Relaxed structures from a DFT study of NEt3 adsorbed on bare β-Mo2N(001)

They can include metastable forms and reference structures, such as a clean host or a free molecule. Learned potentials proposed many of the starting structures, and made any amorphous part.

A slab (C6H15Mo64N33), relaxed in r2SCAN+rVV10 with the first 48 atoms held:
118
Lattice="12.0144 0 0 0 12.0144 0 0 0 27" pbc="T T F"
Mo 3.004 0 5
Mo 9.011 0 5
Mo 0 3.004 5
Mo 6.007 3.004 5
Mo 3.004 6.007 5
Mo 9.011 6.007 5
Mo 0 9.011 5
Mo 6.007 9.011 5
N 4.505 1.502 5.111
N 10.513 1.502 5.111
N 1.502 4.505 5.111
N 7.509 4.505 5.111
N 4.505 7.509 5.111
N 10.513 7.509 5.111
N 1.502 10.513 5.111
N 7.509 10.513 5.111
Mo 0 0 5.221
Mo 6.007 0 5.221
Mo 3.004 3.004 5.221
Mo 9.011 3.004 5.221
Mo 0 6.007 5.221
Mo 6.007 6.007 5.221
Mo 3.004 9.011 5.221
Mo 9.011 9.011 5.221
Mo 1.502 1.502 6.975
Mo 7.509 1.502 6.975
Mo 4.505 4.505 6.975
Mo 10.513 4.505 6.975
Mo 1.502 7.509 6.975
Mo 7.509 7.509 6.975
Mo 4.505 10.513 6.975
Mo 10.513 10.513 6.975
N 3.004 0 7.085
N 9.011 0 7.085
N 0 3.004 7.085
N 6.007 3.004 7.085
N 3.004 6.007 7.085
N 9.011 6.007 7.085
N 0 9.011 7.085
N 6.007 9.011 7.085
Mo 4.505 1.502 7.196
Mo 10.513 1.502 7.196
Mo 1.502 4.505 7.196
Mo 7.509 4.505 7.196
Mo 4.505 7.509 7.196
Mo 10.513 7.509 7.196
Mo 1.502 10.513 7.196
Mo 7.509 10.513 7.196
N 4.506 10.513 9.045
N 1.504 1.498 9.076
N 7.505 1.492 9.079
N 4.507 4.507 9.082
N 10.513 4.505 9.086
N 1.508 7.512 9.077
N 7.504 7.514 9.075
N 10.509 10.512 9.079
Mo 12.011 0.004 9.184
Mo 2.999 3.007 9.183
Mo 9.009 2.997 9.187
Mo 0.008 6.009 9.188
Mo 6.003 6.012 9.191
Mo 3.021 9.024 9.167
Mo 9.004 9.015 9.191
Mo 5.994 11.992 9.187
Mo 9.016 0.004 9.304
Mo 0 3.002 9.309
Mo 6.003 2.998 9.303
Mo 3.003 6.004 9.304
Mo 9.013 6.008 9.303
Mo 0.002 9.012 9.301
Mo 6.002 9.02 9.325
Mo 3.018 12.007 9.324
Mo 4.513 1.53 10.967
Mo 10.514 1.5 10.97
Mo 1.502 4.505 10.974
Mo 7.509 4.508 10.969
Mo 4.501 7.5 10.966
Mo 10.511 7.508 10.972
Mo 1.478 10.505 10.963
Mo 7.517 10.516 10.989
Mo 1.504 1.498 11.062
Mo 7.539 1.543 11.065
Mo 4.509 4.494 11.072
Mo 10.507 4.51 11.073
Mo 1.465 7.48 11.065
Mo 7.524 7.482 11.06
Mo 4.525 10.501 11.135
Mo 10.54 10.51 11.067
N 6.009 0.039 11.313
N 2.979 9.007 11.289
N 0.003 0.01 11.378
N 2.992 3.008 11.367
N 9.025 3.017 11.379
N 6.008 6 11.373
N 12.003 5.994 11.379
N 9.024 9.001 11.357
H 7.622 11.056 13.072
H 5.372 8.359 13.162
H 3.438 0.774 13.276
H 3.647 8.424 13.543
H 7.133 9.375 13.541
N 4.599 10.278 13.545
H 2.514 10.404 13.548
C 4.626 8.808 13.839
C 7.127 10.422 13.841
H 5.7 0 13.907
C 3.224 0.303 14.244
C 3.334 10.81 14.152
C 5.751 10.965 14.194
H 2.196 0.562 14.504
H 7.806 10.518 14.691
H 3.88 0.733 15.001
H 3.226 10.393 15.16
H 4.846 7.289 15.309
C 4.938 8.375 15.266
H 5.606 10.916 15.28
H 5.955 8.63 15.567
H 4.246 8.791 15.999

A slab (C6H15Mo64N33), relaxed in r2SCAN+rVV10 with the first 48 atoms held:
118
Lattice="12.0144 0 0 0 12.0144 0 0 0 27" pbc="T T F"
Mo 3.004 0 5
Mo 9.011 0 5
Mo 0 3.004 5
Mo 6.007 3.004 5
Mo 3.004 6.007 5
Mo 9.011 6.007 5
Mo 0 9.011 5
Mo 6.007 9.011 5
N 4.505 1.502 5.111
N 10.513 1.502 5.111
N 1.502 4.505 5.111
N 7.509 4.505 5.111
N 4.505 7.509 5.111
N 10.513 7.509 5.111
N 1.502 10.513 5.111
N 7.509 10.513 5.111
Mo 0 0 5.221
Mo 6.007 0 5.221
Mo 3.004 3.004 5.221
Mo 9.011 3.004 5.221
Mo 0 6.007 5.221
Mo 6.007 6.007 5.221
Mo 3.004 9.011 5.221
Mo 9.011 9.011 5.221
Mo 1.502 1.502 6.975
Mo 7.509 1.502 6.975
Mo 4.505 4.505 6.975
Mo 10.513 4.505 6.975
Mo 1.502 7.509 6.975
Mo 7.509 7.509 6.975
Mo 4.505 10.513 6.975
Mo 10.513 10.513 6.975
N 3.004 0 7.085
N 9.011 0 7.085
N 0 3.004 7.085
N 6.007 3.004 7.085
N 3.004 6.007 7.085
N 9.011 6.007 7.085
N 0 9.011 7.085
N 6.007 9.011 7.085
Mo 4.505 1.502 7.196
Mo 10.513 1.502 7.196
Mo 1.502 4.505 7.196
Mo 7.509 4.505 7.196
Mo 4.505 7.509 7.196
Mo 10.513 7.509 7.196
Mo 1.502 10.513 7.196
Mo 7.509 10.513 7.196
N 4.503 10.511 9.047
N 1.506 1.497 9.075
N 7.503 1.498 9.078
N 4.504 4.504 9.082
N 10.512 4.506 9.086
N 1.505 7.517 9.079
N 7.508 7.513 9.075
N 10.516 10.513 9.079
Mo 3.005 3 9.19
Mo 9.002 3.002 9.188
Mo 0.002 6.015 9.187
Mo 6.01 6.005 9.182
Mo 3.014 9.031 9.186
Mo 9.014 9.008 9.184
Mo 0.005 12.011 9.189
Mo 5.99 12.001 9.171
Mo 9.01 0 9.301
Mo 6.007 3.006 9.304
Mo 12.012 3.002 9.304
Mo 3.007 6.012 9.303
Mo 9.011 6.009 9.308
Mo 5.995 9.02 9.324
Mo 12.007 9.004 9.304
Mo 3.01 12.005 9.326
Mo 4.511 1.516 10.965
Mo 10.513 1.505 10.971
Mo 1.502 4.503 10.97
Mo 7.508 4.507 10.973
Mo 4.495 7.485 10.965
Mo 10.511 7.511 10.971
Mo 1.498 10.515 10.985
Mo 7.534 10.521 10.963
Mo 1.492 1.52 11.059
Mo 7.543 1.53 11.066
Mo 4.501 4.513 11.071
Mo 10.518 4.499 11.073
Mo 1.475 7.464 11.065
Mo 7.509 7.511 11.06
Mo 4.502 10.522 11.136
Mo 10.488 10.51 11.067
N 6.032 0.007 11.298
N 2.995 8.982 11.314
N 11.994 0.01 11.353
N 3.001 3.008 11.374
N 9.02 3.018 11.379
N 6.015 6.004 11.363
N 12 5.993 11.38
N 9.006 9.001 11.378
H 2.054 11.244 12.943
H 5.6 8.177 13.23
H 3.633 0.587 13.323
H 5.381 0.549 13.559
H 6.55 10.542 13.559
N 4.467 10.691 13.582
H 1.187 9.859 13.721
H 3.321 8.965 13.796
C 4.436 0.135 13.922
C 1.96 10.618 13.857
C 5.816 8.62 14.211
C 3.3 9.982 14.182
C 5.728 10.13 14.159
H 6.839 8.336 14.471
H 1.609 11.323 14.613
H 5.148 8.181 14.951
H 5.853 10.514 15.177
H 3.434 9.928 15.27
C 4.244 0.518 15.384
H 4.244 1.608 15.442
H 3.293 0.171 15.789
H 5.045 0.16 16.031

A slab (C6H15Mo64N33), relaxed in r2SCAN+rVV10 with the first 48 atoms held:
118
Lattice="12.0144 0 0 0 12.0144 0 0 0 27" pbc="T T F"
Mo 3.004 0 5
Mo 9.011 0 5
Mo 0 3.004 5
Mo 6.007 3.004 5
Mo 3.004 6.007 5
Mo 9.011 6.007 5
Mo 0 9.011 5
Mo 6.007 9.011 5
N 4.505 1.502 5.111
N 10.513 1.502 5.111
N 1.502 4.505 5.111
N 7.509 4.505 5.111
N 4.505 7.509 5.111
N 10.513 7.509 5.111
N 1.502 10.513 5.111
N 7.509 10.513 5.111
Mo 0 0 5.221
Mo 6.007 0 5.221
Mo 3.004 3.004 5.221
Mo 9.011 3.004 5.221
Mo 0 6.007 5.221
Mo 6.007 6.007 5.221
Mo 3.004 9.011 5.221
Mo 9.011 9.011 5.221
Mo 1.502 1.502 6.975
Mo 7.509 1.502 6.975
Mo 4.505 4.505 6.975
Mo 10.513 4.505 6.975
Mo 1.502 7.509 6.975
Mo 7.509 7.509 6.975
Mo 4.505 10.513 6.975
Mo 10.513 10.513 6.975
N 3.004 0 7.085
N 9.011 0 7.085
N 0 3.004 7.085
N 6.007 3.004 7.085
N 3.004 6.007 7.085
N 9.011 6.007 7.085
N 0 9.011 7.085
N 6.007 9.011 7.085
Mo 4.505 1.502 7.196
Mo 10.513 1.502 7.196
Mo 1.502 4.505 7.196
Mo 7.509 4.505 7.196
Mo 4.505 7.509 7.196
Mo 10.513 7.509 7.196
Mo 1.502 10.513 7.196
Mo 7.509 10.513 7.196
N 4.505 4.503 9.049
N 1.507 1.506 9.073
N 7.505 1.504 9.08
N 10.513 4.505 9.082
N 1.505 7.506 9.079
N 7.505 7.505 9.076
N 4.505 10.514 9.08
N 10.515 10.515 9.086
Mo 0.007 0.005 9.187
Mo 6.008 0.002 9.191
Mo 3.02 3.014 9.163
Mo 9.009 3.002 9.188
Mo 0.002 6.008 9.193
Mo 5.989 5.987 9.171
Mo 3.002 9.012 9.185
Mo 9.01 9.005 9.186
Mo 0 3.006 9.302
Mo 6.002 3.017 9.323
Mo 3.014 6.001 9.324
Mo 9.015 6.011 9.303
Mo 0 9.011 9.307
Mo 6.011 9.016 9.302
Mo 3 12.01 9.3
Mo 9.008 12.013 9.307
Mo 4.502 1.494 10.975
Mo 10.508 1.504 10.969
Mo 1.491 4.5 10.969
Mo 7.528 4.509 10.968
Mo 4.513 7.531 10.965
Mo 10.518 7.507 10.974
Mo 1.504 10.51 10.968
Mo 7.511 10.515 10.973
Mo 1.449 1.461 11.06
Mo 7.512 1.513 11.067
Mo 4.517 4.519 11.139
Mo 10.51 4.505 11.071
Mo 1.506 7.513 11.065
Mo 7.534 7.542 11.062
Mo 4.499 10.504 11.068
Mo 10.508 10.512 11.073
N 2.991 2.983 11.266
N 6.025 6.031 11.295
N 9.015 3.003 11.375
N 0 6.011 11.375
N 2.998 9.013 11.375
N 9.023 9.016 11.379
N 6.02 12.001 11.359
N 11.995 11.996 11.384
H 4.96 1.657 13.111
H 2.358 3.852 13.279
H 4.584 6.66 13.439
H 6.943 5.512 13.509
H 2.492 5.6 13.5
N 4.31 4.59 13.589
H 3.345 2.028 13.807
C 2.839 4.633 13.879
C 4.418 2.07 13.983
H 6.014 3.48 14.059
C 4.883 5.866 14.136
C 4.952 3.453 14.306
C 6.381 5.899 14.362
H 6.684 6.94 14.498
H 4.655 1.381 14.796
H 4.39 6.087 15.089
C 2.396 4.442 15.326
H 6.679 5.345 15.253
H 4.864 3.632 15.385
H 1.315 4.585 15.361
H 2.603 3.435 15.691
H 2.843 5.157 16.017

A slab (C6H15Mo64N33), relaxed in rev-vdW-DF2 with the first 48 atoms held:
118
Lattice="12.0456 0 0 0 12.0456 0 0 0 27.0702" pbc="T T F"
Mo 3.012 0 5.013
Mo 9.034 0 5.013
Mo 0 3.012 5.013
Mo 6.023 3.012 5.013
Mo 3.012 6.023 5.013
Mo 9.034 6.023 5.013
Mo 0 9.034 5.013
Mo 6.023 9.034 5.013
N 4.517 1.506 5.124
N 10.54 1.506 5.124
N 1.506 4.517 5.124
N 7.529 4.517 5.124
N 4.517 7.529 5.124
N 10.54 7.529 5.124
N 1.506 10.54 5.124
N 7.529 10.54 5.124
Mo 0 0 5.235
Mo 6.023 0 5.235
Mo 3.012 3.012 5.235
Mo 9.034 3.012 5.235
Mo 0 6.023 5.235
Mo 6.023 6.023 5.235
Mo 3.012 9.034 5.235
Mo 9.034 9.034 5.235
Mo 1.506 1.506 6.993
Mo 7.529 1.506 6.993
Mo 4.517 4.517 6.993
Mo 10.54 4.517 6.993
Mo 1.506 7.529 6.993
Mo 7.529 7.529 6.993
Mo 4.517 10.54 6.993
Mo 10.54 10.54 6.993
N 3.012 0 7.103
N 9.034 0 7.103
N 0 3.012 7.103
N 6.023 3.012 7.103
N 3.012 6.023 7.103
N 9.034 6.023 7.103
N 0 9.034 7.103
N 6.023 9.034 7.103
Mo 4.517 1.506 7.215
Mo 10.54 1.506 7.215
Mo 1.506 4.517 7.215
Mo 7.529 4.517 7.215
Mo 4.517 7.529 7.215
Mo 10.54 7.529 7.215
Mo 1.506 10.54 7.215
Mo 7.529 10.54 7.215
N 1.508 1.502 9.102
N 7.526 1.498 9.105
N 4.518 4.518 9.107
N 10.54 4.517 9.11
N 1.51 7.531 9.103
N 7.524 7.533 9.102
N 4.519 10.54 9.076
N 10.537 10.539 9.105
Mo 12.044 0.003 9.205
Mo 3.008 3.013 9.205
Mo 9.033 3.007 9.208
Mo 0.006 6.025 9.209
Mo 6.021 6.025 9.213
Mo 3.027 9.046 9.196
Mo 9.029 9.037 9.215
Mo 6.012 12.027 9.213
Mo 9.039 0.004 9.322
Mo 0 3.011 9.327
Mo 6.02 3.007 9.323
Mo 3.012 6.021 9.323
Mo 9.037 6.024 9.324
Mo 0.002 9.035 9.322
Mo 6.017 9.042 9.343
Mo 3.025 12.038 9.344
Mo 4.523 1.532 11.005
Mo 10.541 1.505 11.009
Mo 1.505 4.518 11.013
Mo 7.529 4.518 11.009
Mo 4.514 7.517 11.001
Mo 10.54 7.527 11.012
Mo 1.483 10.534 11.003
Mo 7.537 10.542 11.022
Mo 1.504 1.504 11.094
Mo 7.556 1.543 11.098
Mo 4.52 4.509 11.104
Mo 10.537 4.521 11.105
Mo 1.476 7.504 11.099
Mo 7.539 7.506 11.094
Mo 10.562 10.541 11.099
Mo 4.535 10.53 11.173
N 6.026 0.035 11.339
N 2.99 9.03 11.321
N 0.001 0.009 11.395
N 3.001 3.017 11.383
N 9.048 3.023 11.396
N 6.024 6.015 11.392
N 12.037 6.012 11.396
N 9.046 9.024 11.377
H 7.659 11.057 13.1
H 5.369 8.392 13.226
H 3.478 0.832 13.313
H 3.631 8.48 13.595
H 7.153 9.379 13.62
N 4.612 10.332 13.592
H 2.517 10.5 13.586
H 5.747 0.02 13.935
C 4.619 8.858 13.9
C 7.153 10.443 13.892
C 3.35 10.892 14.197
C 5.781 11.01 14.235
C 3.267 0.359 14.291
H 2.238 0.639 14.564
H 7.84 10.561 14.744
H 3.943 0.784 15.044
H 3.23 10.474 15.213
C 4.911 8.428 15.336
H 5.634 10.976 15.33
H 4.805 7.335 15.384
H 5.934 8.673 15.653
H 4.21 8.856 16.067

A slab (C6H15Mo64N33), relaxed in vdW-DF2 with the first 48 atoms held:
118
Lattice="12.3616 0 0 0 12.3616 0 0 0 27.7803" pbc="T T F"
Mo 3.091 0 5.144
Mo 9.271 0 5.144
Mo 0 3.091 5.144
Mo 6.181 3.091 5.144
Mo 3.091 6.181 5.144
Mo 9.271 6.181 5.144
Mo 0 9.271 5.144
Mo 6.181 9.271 5.144
N 4.635 1.545 5.259
N 10.817 1.545 5.259
N 1.545 4.635 5.259
N 7.726 4.635 5.259
N 4.635 7.726 5.259
N 10.817 7.726 5.259
N 1.545 10.817 5.259
N 7.726 10.817 5.259
Mo 0 0 5.372
Mo 6.181 0 5.372
Mo 3.091 3.091 5.372
Mo 9.271 3.091 5.372
Mo 0 6.181 5.372
Mo 6.181 6.181 5.372
Mo 3.091 9.271 5.372
Mo 9.271 9.271 5.372
Mo 1.545 1.545 7.177
Mo 7.726 1.545 7.177
Mo 4.635 4.635 7.177
Mo 10.817 4.635 7.177
Mo 1.545 7.726 7.177
Mo 7.726 7.726 7.177
Mo 4.635 10.817 7.177
Mo 10.817 10.817 7.177
N 3.091 0 7.29
N 9.271 0 7.29
N 0 3.091 7.29
N 6.181 3.091 7.29
N 3.091 6.181 7.29
N 9.271 6.181 7.29
N 0 9.271 7.29
N 6.181 9.271 7.29
Mo 4.635 1.545 7.404
Mo 10.817 1.545 7.404
Mo 1.545 4.635 7.404
Mo 7.726 4.635 7.404
Mo 4.635 7.726 7.404
Mo 10.817 7.726 7.404
Mo 1.545 10.817 7.404
Mo 7.726 10.817 7.404
N 4.633 10.814 9.341
N 1.55 1.539 9.353
N 7.717 1.535 9.365
N 4.637 4.635 9.358
N 10.818 4.637 9.366
N 1.55 7.73 9.352
N 7.721 7.731 9.356
Mo 3.102 9.282 9.437
N 10.814 10.816 9.357
Mo -0.001 0.002 9.458
Mo 3.09 3.089 9.453
Mo 9.27 3.088 9.46
Mo 0.009 6.187 9.463
Mo 6.182 6.181 9.463
Mo 9.268 9.271 9.458
Mo 6.159 12.337 9.486
Mo 9.28 0.01 9.613
Mo 6.183 3.09 9.614
Mo 12.36 3.089 9.614
Mo 3.087 6.177 9.61
Mo 9.271 6.18 9.614
Mo 0.001 9.272 9.61
Mo 6.175 9.284 9.637
Mo 3.105 12.355 9.641
Mo 10.816 1.545 11.319
Mo 4.644 1.577 11.312
Mo 1.547 4.629 11.319
Mo 7.726 4.637 11.318
Mo 4.619 7.713 11.303
Mo 10.808 7.728 11.318
Mo 1.529 10.797 11.31
Mo 7.752 10.818 11.311
Mo 1.532 1.543 11.399
Mo 7.757 1.579 11.413
Mo 4.641 4.648 11.41
Mo 10.814 4.639 11.415
Mo 1.501 7.684 11.406
Mo 7.721 7.711 11.403
Mo 10.843 10.825 11.408
Mo 4.677 10.842 11.495
N 3.078 9.269 11.609
N 0.004 0.008 11.704
N 6.214 0.041 11.686
N 3.083 3.096 11.681
N 9.286 3.105 11.706
N 6.182 6.181 11.704
N 12.346 6.165 11.71
N 9.282 9.266 11.679
H 7.352 10.304 13.622
H 3.733 0.989 13.732
H 5.364 8.737 13.991
H 3.614 8.887 14.025
H 2.56 11.049 14.023
N 4.639 10.717 14.151
H 5.961 12.343 14.37
C 4.533 9.239 14.493
C 3.407 0.569 14.688
C 7.165 10.589 14.666
C 3.378 11.399 14.66
C 5.846 11.354 14.813
H 2.394 0.935 14.873
H 7.988 11.225 14.994
H 7.196 9.665 15.245
H 4.054 0.961 15.474
H 3.168 11.052 15.678
H 5.637 11.493 15.882
H 4.505 7.744 16.032
C 4.523 8.835 15.984
H 3.642 9.198 16.514
H 5.409 9.174 16.523
